Relaxed structures from a DFT study of interstitial H in amorphous In-Ga-Zn oxide (In:Ga:Zn = 2:1:3)

They can include metastable forms and reference structures, such as a clean host or a free molecule. Learned potentials proposed many of the starting structures, and made any amorphous part.

A periodic cell (Ga12HIn24O90Zn36, charge +1), relaxed in r2SCAN:
163
Lattice="12.759 0 0 0 12.759 0 0 0 12.759" pbc="T T T"
O 9.986 3.606 0.007
Zn 4.637 3.468 0.112
O 3.243 2.105 0.167
O 7.274 4.657 0.168
Zn 9.235 0.26 0.445
O 5.625 0.498 0.477
Zn 10.55 5.509 0.488
O 3.371 4.893 0.597
Ga 12.055 9.211 0.634
Zn 1.257 11.591 0.599
Zn 11.573 2.648 0.75
Ga 8.348 3.329 0.806
O 10.867 10.612 0.936
In 1.265 4.952 1.043
Zn 6.491 11.506 0.955
O 0.933 9.779 1.119
O 6.042 7.094 1.252
Zn 2.238 8.457 1.348
O 5.301 9.957 1.291
O 11.416 7.722 1.443
Zn 1.796 1.888 1.485
O 12.02 4.597 1.494
Zn 6.323 5.26 1.774
Zn 9.472 7.926 1.753
O 9.231 6.01 1.854
O 1.151 0.156 1.95
O 5.391 3.426 1.96
O 1.572 6.755 2.165
O 9.1 12.48 2.283
In 5.795 1.36 2.398
O 8.138 2.518 2.464
Zn 5.642 8.44 2.539
Zn 4.26 10.806 2.618
Ga 10.1 10.99 2.58
O 11.475 1.998 2.698
O 1.669 3.555 2.664
O 5.859 11.984 2.892
O 3.706 1.425 3.027
Zn 12.483 7.318 2.955
O 3.463 8.583 2.98
O 9.203 9.427 2.958
Zn 9.68 1.372 3.064
In 3.688 3.604 3.179
Zn 12.638 0.494 3.334
Ga 2.917 6.833 3.415
In 11.772 4.029 3.501
Ga 8.872 5.676 3.569
O 7.127 5.023 3.666
O 4.214 5.608 3.703
O 2.922 11.202 3.824
O 11.301 11.632 3.905
O 0.227 8.924 3.971
Ga 2.902 0.253 4.179
O 12.254 5.935 4.214
O 6.396 8.228 4.314
O 6.349 1.472 4.465
O 9.712 4.265 4.506
Zn 5.96 6.318 4.479
In 7.868 3.02 4.59
In 2.141 9.422 4.711
O 1.31 0.941 4.829
O 9.244 6.98 4.781
In 8.466 8.904 4.866
Ga 11.978 10.089 4.926
In 6.188 12.097 4.924
O 9.386 1.41 5.051
O 2.312 7.139 5.129
O 8.042 11.126 5.202
O 12.332 3.268 5.301
O 3.581 3.363 5.355
In 9.872 12.121 5.636
O 4.159 0.139 5.668
In 1.535 3.06 5.702
O 10.392 9.876 5.825
O 0.585 10.88 5.863
Zn 10.907 2.23 6.034
Zn 3.524 5.657 6.043
In 0.467 6.403 5.957
Zn 9.964 5.727 6.071
In 5.114 2.079 6.151
O 6.77 3.351 6.348
O 5.313 6.334 6.347
O 5.574 10.431 6.294
Zn 0.654 0.018 6.492
Zn 5.724 8.354 6.504
O 11.481 0.363 6.628
O 2.797 9.512 6.678
O 1.867 5.016 6.866
O 7.752 8.591 6.904
O 12.698 8.246 6.986
O 11.519 5.776 7.148
In 3.776 11.26 7.06
O 6.611 0.105 7.161
Zn 6.664 5.069 7.16
H 7.363 0.691 7.337
In 7.485 10.703 7.285
O 0.975 2.142 7.476
O 8.559 5.532 7.538
In 0.968 9.916 7.76
Zn 10.449 9.879 7.842
O 9.359 11.602 7.751
O 10.676 2.8 7.899
O 2.028 12.213 7.956
O 4.515 1.805 8.179
Ga 11.741 7.234 8.228
Zn 8.287 7.358 8.364
Zn 9.383 4.064 8.479
O 5.327 8.189 8.546
Ga 12.359 2.781 8.647
In 10.94 0.075 8.663
In 2.461 1.463 8.719
O 10.191 8.121 8.742
O 11.949 10.849 8.703
Zn 5.406 0.195 8.915
Zn 1.801 5.045 8.928
O 5.791 4.967 8.926
O 4.404 11.17 9.121
Ga 4.914 6.591 9.335
O 7.235 10.314 9.266
Zn 4.698 3.38 9.482
O 0.242 6.872 9.47
O 12.445 1.199 9.623
O 0.186 4.147 9.623
Ga 5.53 9.724 9.588
O 2.773 3.384 9.746
O 3.117 6.33 9.691
O 1.732 9.63 9.696
O 9.468 0.698 10
O 8.707 3.562 10.175
O 6.546 0.2 10.339
O 7.963 6.937 10.322
In 2.272 11.487 10.362
In 8.243 11.774 10.377
O 2.865 0.693 10.588
O 9.838 10.291 10.73
Zn 11.807 10.632 10.68
In 7.13 4.833 10.814
Zn 12.323 5.477 10.799
In 1.159 8.033 10.92
In 9.915 7.953 10.903
Ga 9.505 2.193 11.219
O 5.615 3.221 11.19
O 5.423 6.338 11.176
O 5.639 9.288 11.344
Zn 2.11 2.633 11.4
O 10.713 6.152 11.466
O 0.405 11.785 11.512
Zn 12.516 0.866 11.554
O 12.04 8.853 11.551
Zn 6.393 1.489 11.677
In 3.389 6.202 11.814
O 1.16 6.017 11.943
In 6.778 7.704 12.132
O 10.747 1.141 12.339
O 2.88 8.217 12.263
Zn 3.846 0.362 12.424
O 3.094 11.339 12.385
O 8.122 1.792 12.473
Zn 4.158 9.729 12.45
O 8.009 11.597 12.542
O 0.571 2.433 12.568
Zn 9.29 10.204 12.632
O 8.724 8.357 12.695

A periodic cell (Ga12HIn24O90Zn36, charge +1), relaxed in HSE06:
163
Lattice="12.759 0 0 0 12.759 0 0 0 12.759" pbc="T T T"
O 9.995 3.601 0.015
O 3.247 2.096 0.146
Zn 4.623 3.473 0.125
O 7.28 4.634 0.171
Zn 9.232 0.254 0.45
O 5.617 0.503 0.494
Zn 10.553 5.499 0.493
O 3.364 4.912 0.55
Ga 12.043 9.217 0.649
Zn 1.247 11.583 0.595
Zn 11.584 2.652 0.743
Ga 8.366 3.321 0.811
In 1.28 4.977 1.044
O 10.848 10.604 0.952
Zn 6.48 11.513 0.965
O 0.929 9.77 1.107
O 6.067 7.094 1.24
Zn 2.237 8.453 1.34
O 5.286 9.965 1.289
Zn 1.796 1.893 1.459
O 12.044 4.603 1.498
O 11.413 7.737 1.47
Zn 9.468 7.925 1.75
Zn 6.351 5.257 1.768
O 1.139 0.164 1.928
O 9.238 6.009 1.864
O 5.366 3.421 1.984
O 1.582 6.761 2.171
O 9.114 12.49 2.288
In 5.736 1.348 2.411
O 8.171 2.546 2.476
Zn 5.659 8.44 2.518
O 1.696 3.564 2.621
Zn 4.252 10.794 2.639
Ga 10.085 10.989 2.591
O 11.481 2.011 2.695
O 5.839 11.98 2.911
O 3.686 1.417 3.042
Zn 12.49 7.325 2.971
O 3.462 8.59 2.978
O 9.184 9.43 2.96
Zn 9.691 1.379 3.074
In 3.677 3.596 3.205
Zn 12.653 0.514 3.327
Ga 2.908 6.857 3.43
In 11.778 4.036 3.496
Ga 8.873 5.673 3.572
O 7.126 5.032 3.663
O 4.163 5.602 3.776
O 2.909 11.202 3.842
O 11.284 11.629 3.915
O 0.223 8.943 3.978
Ga 2.904 0.248 4.206
O 12.285 5.925 4.217
O 6.407 8.224 4.299
O 6.345 1.465 4.452
O 9.712 4.268 4.508
Zn 5.957 6.319 4.484
In 7.865 3.015 4.575
In 2.122 9.439 4.72
O 1.312 0.932 4.842
O 9.241 6.979 4.779
In 8.467 8.898 4.863
Ga 11.967 10.099 4.93
In 6.2 12.095 4.927
O 9.382 1.411 5.057
O 2.293 7.182 5.133
O 8.046 11.132 5.201
O 12.347 3.245 5.273
O 3.563 3.3 5.353
In 9.869 12.127 5.637
O 4.175 0.126 5.676
In 1.53 3.056 5.727
O 10.386 9.871 5.822
O 0.565 10.877 5.882
Zn 10.906 2.238 6.037
Zn 3.522 5.696 6.016
In 0.467 6.416 5.961
In 5.119 2.068 6.141
Zn 9.96 5.726 6.073
O 6.758 3.348 6.313
O 5.586 10.435 6.295
O 5.325 6.333 6.354
Zn 0.643 0.015 6.5
Zn 5.747 8.351 6.513
O 11.467 0.367 6.638
O 2.781 9.537 6.675
O 1.874 5.024 6.834
O 7.767 8.599 6.902
O 12.711 8.251 7
O 11.525 5.808 7.137
In 3.786 11.253 7.061
O 6.633 0.107 7.154
Zn 6.667 5.047 7.164
H 7.385 0.688 7.314
In 7.495 10.702 7.275
O 0.99 2.143 7.498
O 8.562 5.523 7.542
O 9.361 11.601 7.727
In 0.966 9.918 7.765
Zn 10.451 9.878 7.836
O 10.691 2.835 7.89
O 2.043 12.219 7.947
O 4.542 1.795 8.169
Ga 11.751 7.244 8.236
Zn 8.309 7.348 8.366
Zn 9.382 4.06 8.502
O 5.342 8.182 8.554
In 10.918 0.067 8.659
In 2.503 1.452 8.693
Ga 12.363 2.779 8.654
O 11.94 10.856 8.704
O 10.199 8.118 8.757
Zn 5.446 0.179 8.902
Zn 1.829 5.014 8.906
O 5.814 4.958 8.938
O 4.42 11.167 9.098
Ga 4.936 6.582 9.336
O 7.229 10.345 9.251
Zn 4.712 3.37 9.489
O 0.239 6.907 9.49
O 12.39 1.202 9.619
O 0.193 4.163 9.598
Ga 5.539 9.726 9.578
O 2.785 3.357 9.723
O 3.144 6.297 9.67
O 1.71 9.646 9.702
O 9.446 0.679 9.995
O 8.7 3.554 10.191
O 7.965 6.923 10.333
O 6.531 0.188 10.368
In 2.234 11.496 10.367
In 8.227 11.769 10.399
O 2.834 0.686 10.568
O 9.819 10.284 10.731
Zn 11.788 10.623 10.677
In 7.127 4.82 10.83
Zn 12.346 5.491 10.795
In 9.91 7.934 10.912
In 1.137 8.06 10.94
Ga 9.495 2.174 11.218
O 5.616 3.22 11.202
O 5.425 6.339 11.175
O 5.648 9.281 11.33
Zn 2.111 2.608 11.382
Zn 12.497 0.863 11.544
O 10.728 6.155 11.472
O 0.386 11.784 11.511
O 12.027 8.859 11.571
Zn 6.4 1.492 11.692
In 3.379 6.219 11.782
O 1.163 6.043 11.949
In 6.778 7.702 12.119
O 2.875 8.223 12.247
O 10.731 1.142 12.328
Zn 3.848 0.354 12.405
Zn 4.165 9.734 12.431
O 3.087 11.338 12.359
O 8.127 1.79 12.484
O 0.566 2.42 12.543
Zn 9.285 10.193 12.629
O 8.007 11.589 12.555
O 8.719 8.348 12.687

A periodic cell (Ga12HIn24O90Zn36, charge +1), relaxed in r2SCAN:
163
Lattice="12.759 0 0 0 12.759 0 0 0 12.759" pbc="T T T"
O 3.337 2.268 0.061
Zn 4.936 3.407 0.099
O 7.195 4.566 0.167
Zn 9.24 0.224 0.438
O 5.591 0.477 0.455
Zn 10.409 5.469 0.48
O 3.938 5.092 0.645
Zn 1.274 11.62 0.581
Ga 12.076 9.228 0.654
Zn 11.548 2.609 0.779
Ga 8.327 3.281 0.81
O 10.88 10.619 0.948
Zn 6.451 11.475 0.919
H 3.262 4.596 1.144
In 0.965 5.063 1.075
O 0.954 9.81 1.124
O 6.125 7.121 1.248
O 5.258 9.943 1.266
Zn 1.914 1.928 1.408
Zn 2.267 8.504 1.365
O 11.443 7.726 1.458
O 11.835 4.568 1.585
Zn 6.341 5.286 1.78
Zn 9.487 7.933 1.764
O 1.119 0.25 1.861
O 9.169 6.029 1.868
O 5.447 3.351 2.034
O 1.58 6.783 2.133
O 2.005 3.742 2.302
O 9.089 12.473 2.279
In 5.713 1.264 2.397
O 8.245 2.565 2.49
Zn 5.687 8.465 2.519
Zn 4.21 10.783 2.6
Ga 10.102 10.997 2.591
O 11.484 2.017 2.727
O 5.818 11.924 2.899
O 3.615 1.392 2.973
Zn 12.457 7.367 3.009
O 3.477 8.556 2.982
O 9.229 9.427 2.966
Zn 9.7 1.34 3.069
Zn 12.65 0.509 3.31
In 3.816 3.525 3.349
Ga 2.898 6.819 3.421
In 11.602 4.033 3.598
Ga 8.82 5.713 3.595
O 7.093 5.04 3.67
O 2.807 11.192 3.724
O 4.165 5.583 3.819
O 11.299 11.669 3.901
O 0.214 8.955 3.991
Ga 2.842 0.226 4.173
O 12.349 5.901 4.181
O 6.452 8.213 4.264
O 6.33 1.45 4.414
Zn 5.942 6.348 4.485
In 7.845 2.995 4.571
O 9.662 4.312 4.562
In 2.137 9.437 4.727
O 1.263 0.954 4.816
O 9.285 7.012 4.779
In 8.473 8.932 4.883
Ga 11.971 10.148 4.923
In 6.153 12.056 4.94
O 9.404 1.43 5.042
O 2.286 7.173 5.126
O 8.04 11.117 5.18
O 12.348 3.275 5.333
O 3.599 3.211 5.43
O 4.067 0.091 5.62
In 9.827 12.145 5.667
In 1.547 3.049 5.775
O 10.4 9.9 5.831
O 0.581 10.917 5.866
In 0.46 6.409 5.966
Zn 10.913 2.215 6.06
Zn 3.522 5.736 6.055
Zn 9.92 5.776 6.122
In 5.235 1.918 6.229
O 5.526 10.307 6.233
O 6.75 3.371 6.301
O 5.318 6.364 6.362
Zn 0.642 0.041 6.518
Zn 5.742 8.349 6.533
O 11.459 0.359 6.658
O 2.771 9.538 6.69
O 1.888 5.025 6.855
O 7.769 8.63 6.917
O 6.416 0.012 7.024
O 12.725 8.237 7.02
Zn 6.656 5.063 7.139
In 3.818 11.258 7.078
O 11.515 5.793 7.151
In 7.409 10.792 7.274
O 0.971 2.105 7.52
O 8.537 5.555 7.565
Zn 10.41 9.873 7.844
In 0.954 9.954 7.756
O 9.334 11.582 7.772
O 10.68 2.827 7.899
O 2.037 12.217 7.982
O 4.553 1.793 8.224
Ga 11.753 7.24 8.247
Zn 8.265 7.405 8.381
Zn 9.367 4.063 8.465
O 5.349 8.177 8.565
In 10.89 0.056 8.685
In 2.521 1.461 8.715
Ga 12.345 2.757 8.673
O 11.925 10.841 8.707
Zn 5.603 0.178 8.784
O 10.2 8.111 8.763
Zn 1.834 5.026 8.91
O 5.808 4.973 8.913
O 4.371 11.141 9.146
O 7.239 10.262 9.248
Ga 4.926 6.584 9.325
Zn 4.737 3.374 9.456
O 0.229 6.847 9.521
O 0.228 4.119 9.627
Ga 5.519 9.727 9.593
O 12.35 1.202 9.662
O 2.814 3.414 9.709
O 3.113 6.354 9.673
O 1.714 9.643 9.687
O 9.421 0.663 10.04
O 8.741 3.558 10.177
O 7.987 6.92 10.343
In 2.284 11.503 10.33
O 6.453 0.025 10.392
In 8.233 11.712 10.38
O 2.726 0.747 10.63
O 9.85 10.266 10.75
Zn 11.815 10.634 10.684
In 7.161 4.825 10.788
Zn 12.313 5.422 10.783
In 9.948 7.947 10.918
In 1.164 8.061 10.895
O 5.727 3.159 11.101
Ga 9.508 2.171 11.226
O 5.431 6.322 11.164
O 5.626 9.268 11.346
Zn 2.072 2.719 11.361
O 10.767 6.151 11.512
O 0.404 11.783 11.505
Zn 12.545 0.873 11.579
Zn 6.43 1.406 11.627
O 12.06 8.846 11.573
In 3.399 6.221 11.778
O 1.259 5.853 11.954
In 6.795 7.708 12.115
O 2.844 8.21 12.249
Zn 3.827 0.444 12.341
O 10.756 1.127 12.36
Zn 4.134 9.756 12.412
O 3.104 11.382 12.358
O 8.117 1.748 12.478
O 0.562 2.499 12.566
O 8.002 11.561 12.554
O 9.954 3.578 12.741
O 8.754 8.339 12.695
Zn 9.305 10.19 12.655

A periodic cell (Ga12HIn24O90Zn36, charge +1), relaxed in HSE06:
163
Lattice="12.759 0 0 0 12.759 0 0 0 12.759" pbc="T T T"
O 3.338 2.232 0.048
Zn 4.915 3.392 0.108
O 7.217 4.556 0.167
Zn 9.237 0.216 0.442
O 5.587 0.475 0.467
Zn 10.412 5.458 0.483
O 3.929 5.08 0.614
Zn 1.266 11.618 0.568
Ga 12.063 9.237 0.669
Zn 11.559 2.606 0.774
Ga 8.351 3.279 0.812
Zn 6.444 11.48 0.931
O 10.855 10.611 0.962
H 3.256 4.606 1.13
In 0.965 5.094 1.096
O 0.944 9.814 1.122
O 6.143 7.12 1.219
O 5.252 9.947 1.268
Zn 1.906 1.935 1.388
Zn 2.25 8.504 1.364
O 11.443 7.743 1.482
O 11.852 4.57 1.595
O 1.113 0.255 1.842
Zn 6.37 5.287 1.765
Zn 9.485 7.935 1.76
O 9.182 6.03 1.879
O 5.433 3.33 2.044
O 1.583 6.794 2.149
O 2.036 3.761 2.257
O 9.093 12.482 2.284
In 5.636 1.242 2.41
O 8.315 2.623 2.506
Zn 5.739 8.466 2.489
Zn 4.206 10.745 2.639
Ga 10.081 10.996 2.603
O 11.494 2.027 2.726
O 5.79 11.917 2.923
O 3.584 1.399 2.992
Zn 12.451 7.375 3.035
O 3.459 8.581 2.986
O 9.205 9.428 2.968
Zn 9.714 1.343 3.08
Zn 12.669 0.527 3.304
In 3.807 3.541 3.346
Ga 2.896 6.851 3.435
In 11.595 4.037 3.601
Ga 8.819 5.71 3.599
O 7.09 5.053 3.66
O 2.798 11.197 3.749
O 4.139 5.594 3.837
O 11.273 11.662 3.913
O 0.202 8.97 4.006
Ga 2.844 0.226 4.199
O 12.365 5.892 4.189
O 6.464 8.211 4.245
O 6.328 1.445 4.394
Zn 5.939 6.351 4.487
In 7.843 2.989 4.555
O 9.665 4.318 4.566
In 2.111 9.457 4.734
O 1.262 0.943 4.829
O 9.274 7.011 4.781
In 8.471 8.928 4.886
Ga 11.953 10.157 4.932
In 6.169 12.06 4.947
O 9.4 1.429 5.048
O 2.273 7.198 5.132
O 8.045 11.118 5.182
O 12.363 3.254 5.306
O 3.579 3.173 5.404
O 4.079 0.085 5.629
In 9.821 12.15 5.672
In 1.544 3.047 5.786
O 10.39 9.893 5.835
O 0.557 10.913 5.885
Zn 3.514 5.784 6.049
In 0.46 6.413 5.971
Zn 10.913 2.22 6.063
Zn 9.918 5.774 6.124
In 5.235 1.913 6.208
O 5.534 10.312 6.24
O 6.733 3.37 6.261
O 5.326 6.366 6.364
Zn 0.63 0.038 6.523
Zn 5.759 8.351 6.553
O 11.445 0.362 6.668
O 2.757 9.561 6.681
O 1.893 5.031 6.836
O 7.778 8.636 6.92
O 6.435 0.015 7.008
O 12.744 8.234 7.036
Zn 6.655 5.042 7.143
O 11.522 5.821 7.144
In 3.823 11.251 7.074
In 7.416 10.796 7.267
O 0.987 2.114 7.531
O 8.538 5.542 7.567
Zn 10.407 9.874 7.846
In 0.951 9.953 7.756
O 9.334 11.585 7.757
O 10.695 2.859 7.89
O 2.047 12.222 7.974
O 4.567 1.792 8.203
Ga 11.767 7.246 8.258
Zn 8.288 7.389 8.378
Zn 9.363 4.053 8.487
O 5.351 8.169 8.577
In 10.878 0.051 8.681
In 2.548 1.451 8.692
Ga 12.351 2.761 8.673
O 11.92 10.845 8.708
Zn 5.624 0.177 8.77
O 10.209 8.105 8.779
Zn 1.858 4.998 8.899
O 5.82 4.964 8.924
O 4.383 11.14 9.123
O 7.231 10.292 9.237
Ga 4.941 6.573 9.335
Zn 4.748 3.36 9.463
O 0.228 6.883 9.548
O 0.225 4.141 9.602
Ga 5.523 9.73 9.583
O 12.315 1.208 9.651
O 2.822 3.386 9.697
O 3.134 6.323 9.673
O 1.704 9.657 9.683
O 9.419 0.646 10.043
O 8.729 3.544 10.191
In 2.261 11.51 10.321
O 6.464 0.041 10.386
O 7.988 6.902 10.352
In 8.224 11.71 10.39
O 2.73 0.734 10.598
O 9.836 10.258 10.746
Zn 11.802 10.626 10.681
In 7.155 4.81 10.803
Zn 12.347 5.439 10.794
In 9.946 7.928 10.925
In 1.153 8.095 10.908
O 5.727 3.154 11.116
Ga 9.505 2.156 11.231
O 5.43 6.319 11.167
O 5.631 9.258 11.331
Zn 2.081 2.685 11.351
O 10.783 6.157 11.521
O 0.397 11.784 11.493
Zn 12.524 0.868 11.564
Zn 6.445 1.403 11.638
O 12.059 8.855 11.591
In 3.395 6.232 11.77
O 1.269 5.856 11.978
In 6.799 7.704 12.092
O 2.832 8.209 12.243
Zn 3.834 0.418 12.32
O 3.097 11.368 12.326
O 10.745 1.122 12.356
Zn 4.144 9.753 12.402
O 8.124 1.748 12.494
O 0.559 2.477 12.542
Zn 9.297 10.181 12.644
O 7.997 11.555 12.557
O 9.969 3.571 12.735
O 8.752 8.331 12.683

A periodic cell (Ga12HIn24O90Zn36, charge -1), relaxed in r2SCAN:
163
Lattice="12.759 0 0 0 12.759 0 0 0 12.759" pbc="T T T"
Zn 4.663 3.326 0.093
Zn 9.331 0.432 0.219
O 7.163 4.694 0.201
O 5.75 0.552 0.339
O 0.844 2.994 0.377
O 9.97 3.844 0.381
Zn 1.232 11.547 0.375
Ga 12.07 9.154 0.552
O 3.358 4.729 0.663
Zn 10.588 5.756 0.747
O 10.881 10.574 0.83
Zn 6.589 11.552 0.823
Zn 11.715 2.787 0.932
Ga 8.252 3.402 0.89
O 0.904 9.8 1.101
O 5.845 7.103 1.185
O 5.382 10.018 1.218
In 1.271 4.891 1.286
Zn 2.05 1.658 1.404
Zn 2.217 8.507 1.371
O 11.373 7.757 1.493
O 0.898 0.184 1.598
O 11.999 4.794 1.759
Zn 6.168 5.303 1.818
Zn 9.402 8.067 1.794
O 5.384 3.377 1.93
O 9.079 6.187 1.934
O 9.198 12.581 2.068
O 1.575 6.803 2.186
In 5.86 1.36 2.345
O 8.018 2.467 2.475
Zn 5.625 8.483 2.488
Zn 4.299 10.902 2.479
Ga 10.125 11.065 2.451
O 3.59 1.441 2.814
O 11.431 2.105 2.789
O 5.896 12.037 2.838
Zn 9.648 1.41 3.037
Zn 12.482 7.337 2.997
O 3.481 8.595 2.969
O 9.188 9.567 2.964
Zn 12.569 0.508 3.134
In 3.787 3.635 3.254
O 1.732 3.933 3.313
O 4.382 5.694 3.444
Ga 2.96 6.813 3.406
O 2.835 11.235 3.537
Ga 8.787 5.743 3.632
In 11.692 4.116 3.693
O 7.084 4.989 3.68
O 11.29 11.678 3.804
Ga 2.848 0.251 4.043
O 0.264 8.954 3.986
O 6.484 8.231 4.181
O 12.1 6.079 4.348
O 1.213 0.951 4.469
O 6.243 1.514 4.459
O 9.635 4.317 4.54
Zn 5.978 6.375 4.459
In 7.817 3.012 4.638
In 2.206 9.485 4.621
Ga 12.001 10.198 4.835
O 9.159 7.038 4.854
In 8.435 8.995 4.871
In 6.083 12.128 4.924
O 9.38 1.445 5.027
O 2.386 7.04 5.12
O 7.985 11.197 5.19
O 3.752 3.443 5.386
O 3.992 0.115 5.518
In 1.596 3.071 5.473
O 12.318 3.346 5.46
In 9.809 12.149 5.607
O 10.426 9.938 5.769
O 0.626 10.946 5.786
In 0.518 6.364 5.987
Zn 10.923 2.234 6.098
Zn 3.571 5.556 6.064
Zn 9.939 5.811 6.11
O 5.524 10.267 6.138
Zn 0.747 0.093 6.259
In 5.145 1.975 6.3
O 5.328 6.342 6.306
O 6.803 3.31 6.434
O 11.508 0.334 6.477
Zn 5.719 8.333 6.526
O 2.84 9.557 6.57
O 1.913 5.012 6.909
O 7.75 8.685 6.912
O 1.43 1.739 7.018
In 3.894 11.292 7.062
O 6.091 12.684 7.102
Zn 6.59 5.042 7.182
O 11.489 5.708 7.164
O 0.081 8.115 7.157
In 7.327 10.869 7.279
O 8.485 5.542 7.551
In 1.04 9.934 7.688
Zn 10.376 9.81 7.783
O 9.324 11.602 7.751
O 10.524 2.631 7.995
O 2.064 11.954 8.094
O 4.369 1.898 8.23
Ga 11.769 7.105 8.291
Zn 8.238 7.392 8.338
H 0.346 3.944 8.418
Zn 9.252 4.002 8.429
In 11.159 12.751 8.476
O 5.372 8.084 8.567
O 11.959 10.732 8.568
O 10.219 8.031 8.71
In 2.243 1.409 8.817
O 5.621 4.942 8.917
Zn 1.75 5.092 8.901
Ga 12.067 2.953 9.001
Zn 5.26 0.232 9.054
O 4.476 10.97 9.125
O 7.322 10.239 9.243
Ga 4.817 6.566 9.395
O 0.005 1.254 9.451
Zn 4.53 3.338 9.52
O 0.206 6.425 9.532
Ga 5.64 9.619 9.591
O 1.707 9.451 9.658
O 3.02 6.367 9.835
O 2.503 3.414 9.851
O 6.851 0.318 10.057
O 8.683 3.713 10.221
In 2.434 11.322 10.211
In 8.46 11.747 10.171
O 10.21 0.135 10.267
O 3.411 0.446 10.276
O 7.901 6.944 10.322
Zn 11.88 10.433 10.526
O 11.504 3.586 10.642
O 9.891 10.06 10.676
In 7.023 4.817 10.818
In 1.239 7.808 10.826
In 9.832 7.906 10.892
O 5.596 3.161 11.147
Zn 12.235 5.342 11.093
Zn 12.038 0.526 11.23
O 5.377 6.287 11.204
O 0.44 11.738 11.28
O 5.661 9.224 11.351
Zn 6.664 1.495 11.505
Ga 9.908 2.945 11.46
O 12.174 8.731 11.498
Zn 1.981 3.01 11.616
O 10.656 6.231 11.655
O 1.162 5.892 12.032
In 3.418 6.167 12.007
Zn 4.022 0.303 12.159
In 6.776 7.657 12.159
O 2.888 8.17 12.311
O 3.121 11.305 12.307
O 10.923 1.479 12.422
O 8.309 2.015 12.359
Zn 4.169 9.683 12.431
O 8.108 11.715 12.378
Zn 9.28 10.237 12.538
O 3.259 1.974 12.681
O 8.656 8.412 12.733

A periodic cell (Ga12HIn24O90Zn36, charge -1), relaxed in HSE06:
163
Lattice="12.759 0 0 0 12.759 0 0 0 12.759" pbc="T T T"
O 0.805 3.016 0.127
Zn 4.654 3.426 0.132
Zn 9.317 0.433 0.218
O 3.312 2.039 0.174
O 7.18 4.674 0.185
O 5.732 0.531 0.362
O 9.977 3.848 0.368
Zn 1.192 11.586 0.45
Ga 12.08 9.156 0.547
O 3.441 4.888 0.67
Zn 10.631 5.743 0.738
O 10.873 10.551 0.839
Zn 6.571 11.54 0.838
Zn 11.753 2.772 0.86
Ga 8.273 3.395 0.891
In 1.32 4.848 1.122
O 0.911 9.799 1.108
O 5.917 7.103 1.216
O 5.344 10.024 1.224
Zn 2.204 8.465 1.335
O 11.387 7.756 1.485
O 0.968 0.272 1.63
Zn 1.958 1.909 1.599
O 12.064 4.765 1.707
Zn 6.266 5.304 1.799
Zn 9.419 8.037 1.787
O 9.124 6.151 1.948
O 5.415 3.404 1.979
O 9.231 12.578 2.066
O 1.582 6.743 2.154
In 5.831 1.345 2.354
O 8.048 2.497 2.488
Zn 5.619 8.489 2.486
Zn 4.317 10.899 2.537
Ga 10.127 11.052 2.457
O 11.448 2.101 2.737
O 3.709 1.366 2.926
O 1.799 3.583 2.913
O 3.483 8.57 2.94
O 9.189 9.549 2.949
O 5.923 12.014 2.872
Zn 9.664 1.415 3.021
Zn 12.516 7.321 2.969
Zn 12.601 0.521 3.145
In 3.827 3.575 3.29
Ga 2.922 6.834 3.394
In 11.687 4.1 3.623
Ga 8.796 5.732 3.638
O 2.883 11.2 3.646
O 7.076 5.033 3.687
O 4.217 5.63 3.776
O 11.297 11.665 3.806
O 0.263 8.96 3.964
Ga 2.91 0.223 4.121
O 6.467 8.255 4.198
O 12.177 6.022 4.296
O 6.266 1.51 4.447
O 1.258 0.908 4.506
O 9.64 4.303 4.533
Zn 5.974 6.4 4.486
In 7.818 2.994 4.628
In 2.188 9.451 4.655
Ga 12.004 10.181 4.83
O 9.169 7.029 4.85
In 8.445 8.977 4.852
In 6.136 12.136 4.941
O 9.384 1.435 5.002
O 2.3 7.168 5.091
O 8.015 11.158 5.154
O 3.68 3.283 5.382
O 12.354 3.298 5.357
In 1.593 3.008 5.524
O 4.04 0.081 5.627
In 9.814 12.141 5.579
O 10.432 9.899 5.739
O 0.609 10.907 5.826
Zn 3.553 5.681 5.97
In 0.493 6.384 5.975
Zn 10.926 2.235 6.068
Zn 9.914 5.779 6.117
O 5.543 10.335 6.238
Zn 0.704 0.057 6.253
In 5.163 1.95 6.29
O 5.33 6.395 6.348
O 6.747 3.343 6.378
O 11.486 0.329 6.465
Zn 5.739 8.378 6.572
O 2.83 9.56 6.603
O 1.928 5.029 6.819
O 7.773 8.682 6.911
O 6.376 0.039 7.008
O 1.354 1.706 7.047
O 11.499 5.728 7.124
In 3.851 11.268 7.125
Zn 6.575 5.051 7.186
O 0.074 8.12 7.161
In 7.409 10.855 7.251
O 8.478 5.531 7.548
Zn 10.421 9.772 7.738
In 1.042 9.913 7.726
O 9.378 11.565 7.688
O 10.501 2.679 7.929
O 2.066 11.963 8.159
O 4.432 1.775 8.284
Ga 11.776 7.09 8.289
Zn 8.274 7.38 8.333
H 0.346 3.918 8.394
Zn 9.226 3.993 8.46
In 11.15 12.701 8.454
O 5.319 8.192 8.597
O 11.965 10.699 8.588
O 10.231 8.008 8.715
Zn 5.61 0.236 8.838
In 2.275 1.412 8.762
O 5.629 4.968 8.928
Zn 1.794 5.077 8.862
Ga 12.033 2.939 8.962
O 7.286 10.324 9.222
O 4.526 11.2 9.164
O 12.658 1.232 9.406
Ga 4.842 6.617 9.37
Zn 4.527 3.34 9.516
O 0.234 6.435 9.504
Ga 5.6 9.74 9.601
O 1.757 9.499 9.681
O 2.544 3.413 9.776
O 3.049 6.386 9.769
O 6.952 0.374 10.105
O 8.627 3.71 10.233
In 8.453 11.711 10.241
O 7.889 6.947 10.317
In 2.238 11.435 10.299
O 10.233 12.746 10.257
O 2.729 0.711 10.635
O 11.426 3.626 10.557
Zn 11.767 10.443 10.552
O 9.82 9.986 10.702
In 6.99 4.829 10.825
In 1.216 7.853 10.808
In 9.802 7.861 10.902
Zn 12.261 5.327 11.051
Zn 12.012 0.545 11.192
O 5.566 3.179 11.164
O 5.38 6.335 11.187
O 5.668 9.291 11.347
O 0.325 11.703 11.366
Zn 2.061 2.541 11.5
Ga 9.887 2.974 11.452
O 12.176 8.746 11.498
Zn 6.623 1.52 11.555
O 10.695 6.236 11.648
In 3.386 6.183 11.908
O 1.169 5.966 11.983
In 6.742 7.695 12.148
Zn 3.9 0.333 12.343
O 2.89 8.185 12.278
O 3.092 11.324 12.3
O 10.879 1.495 12.364
O 8.294 2.013 12.379
Zn 4.145 9.708 12.413
O 8.107 11.68 12.416
Zn 9.263 10.188 12.576
O 8.63 8.37 12.743
